Relaxed crystal structures

AlTa2O6 (Cmmm), no spin, relaxed in HSE06:
{"group": "Cmmm", "cell": {"a": 6.588, "b": 6.552, "c": 8.92}, "sites": [["Al", "2a", 0, 0, 0], ["Al", "2c", 0.5, 0, 0.5], ["Ta", "4k", 0, 0, 0.3481], ["Ta", "4l", 0, 0.5, 0.1693], ["O", "4g", 0.3019, 0, 0], ["O", "4j", 0, 0.2262, 0.5], ["O", "8o", 0.3045, 0, 0.3369], ["O", "8n", 0, 0.1958, 0.1589]]}
